Relaxed crystal structures

PrPt2H2 (P6/mmm), relaxed in r2SCAN:
{"group": "P6/mmm", "cell": {"a": 4.718, "c": 3.606}, "sites": [["Pr", "1a", 0, 0, 0], ["Pt", "2d", "1/3", "2/3", 0.5], ["H", "2c", "1/3", "2/3", 0]]}

Sr2Pt2H (Pmmn), relaxed in r2SCAN:
{"group": "Pmmn", "origin": 2, "cell": {"a": 4.491, "b": 4.746, "c": 10.978}, "sites": [["Sr", "2b", 0.25, 0.75, 0.1001], ["Sr", "2a", 0.25, 0.25, 0.4005], ["Pt", "2b", 0.25, 0.75, 0.7652], ["Pt", "2a", 0.25, 0.25, 0.69], ["H", "2a", 0.25, 0.25, 0.0109]]}

Sr2Pt2In (C2/c), relaxed in r2SCAN:
{"group": "C2/c", "cell": {"a": 10.351, "b": 6.014, "c": 8.309, "beta": 103.23}, "sites": [["Sr", "8f", 0.3523, 0.1429, 0.3534], ["Pt", "8f", 0.1377, 0.1383, 0.0018], ["In", "4e", 0, 0.1329, 0.25]]}

Sr2Pt2Cd (Immm), relaxed in r2SCAN:
{"group": "Immm", "cell": {"a": 4.52, "b": 6.002, "c": 9.191}, "sites": [["Sr", "4j", 0.5, 0, 0.299], ["Pt", "4h", 0, 0.225, 0.5], ["Cd", "2a", 0, 0, 0]]}

Ba2SrPt2 (R-3), relaxed in r2SCAN:
{"group": "R-3", "cell": {"a": 9.598, "c": 18.463}, "sites": [["Sr", "3a", 0, 0, 0], ["Sr", "6c", 0, 0, 0.1964], ["Ba", "18f", 0.0798, 0.3964, 0.073], ["Pt", "18f", 0.3085, 0.2438, 0.1008]]}

Li2BaPt2 (I4/mmm), relaxed in r2SCAN:
{"group": "I4/mmm", "cell": {"a": 4.301, "c": 11.264}, "sites": [["Ba", "2a", 0, 0, 0], ["Li", "4d", 0, 0.5, 0.25], ["Pt", "4e", 0, 0, 0.3828]]}

LiBa2Pt2 (C2/c), relaxed in r2SCAN:
{"group": "C2/c", "cell": {"a": 10.172, "b": 6.141, "c": 8.532, "beta": 102.8}, "sites": [["Ba", "8f", 0.3475, 0.1358, 0.3479], ["Pt", "8f", 0.1277, 0.1298, 0.0047], ["Li", "4e", 0, 0.0899, 0.25]]}

Ba2Pt2Cu (Cmce), relaxed in r2SCAN:
{"group": "Cmce", "cell": {"a": 5.73, "b": 10.793, "c": 8.055}, "sites": [["Ba", "8f", 0, 0.1585, 0.4084], ["Pt", "8e", 0.25, 0.4197, 0.25], ["Cu", "4a", 0, 0, 0]]}

Ba2PdPt2 (Cmce), relaxed in r2SCAN:
{"group": "Cmce", "cell": {"a": 5.556, "b": 10.658, "c": 8.528}, "sites": [["Ba", "8f", 0, 0.153, 0.4077], ["Pt", "8e", 0.25, 0.4072, 0.25], ["Pd", "4a", 0, 0, 0]]}

Ba2Pt2Ag (Cmce), relaxed in r2SCAN:
{"group": "Cmce", "cell": {"a": 5.817, "b": 10.684, "c": 8.473}, "sites": [["Ba", "8f", 0, 0.155, 0.4046], ["Pt", "8e", 0.25, 0.4051, 0.25], ["Ag", "4a", 0, 0, 0]]}

Ba2RhPt2 (Cmce), relaxed in r2SCAN:
{"group": "Cmce", "cell": {"a": 5.469, "b": 10.781, "c": 8.473}, "sites": [["Ba", "8f", 0, 0.1565, 0.4088], ["Pt", "8e", 0.25, 0.4161, 0.25], ["Rh", "4a", 0, 0, 0]]}

Ba2IrPt2 (Cmce), relaxed in r2SCAN:
{"group": "Cmce", "cell": {"a": 5.49, "b": 10.889, "c": 8.393}, "sites": [["Ba", "8f", 0, 0.1571, 0.4088], ["Pt", "8e", 0.25, 0.4185, 0.25], ["Ir", "4a", 0, 0, 0]]}

Ba2IrPt2 (Cmce), relaxed in PBEsol:
{"group": "Cmce", "cell": {"a": 5.415, "b": 10.757, "c": 8.312}, "sites": [["Ba", "8f", 0, 0.1568, 0.4081], ["Pt", "8e", 0.25, 0.4166, 0.25], ["Ir", "4a", 0, 0, 0]]}
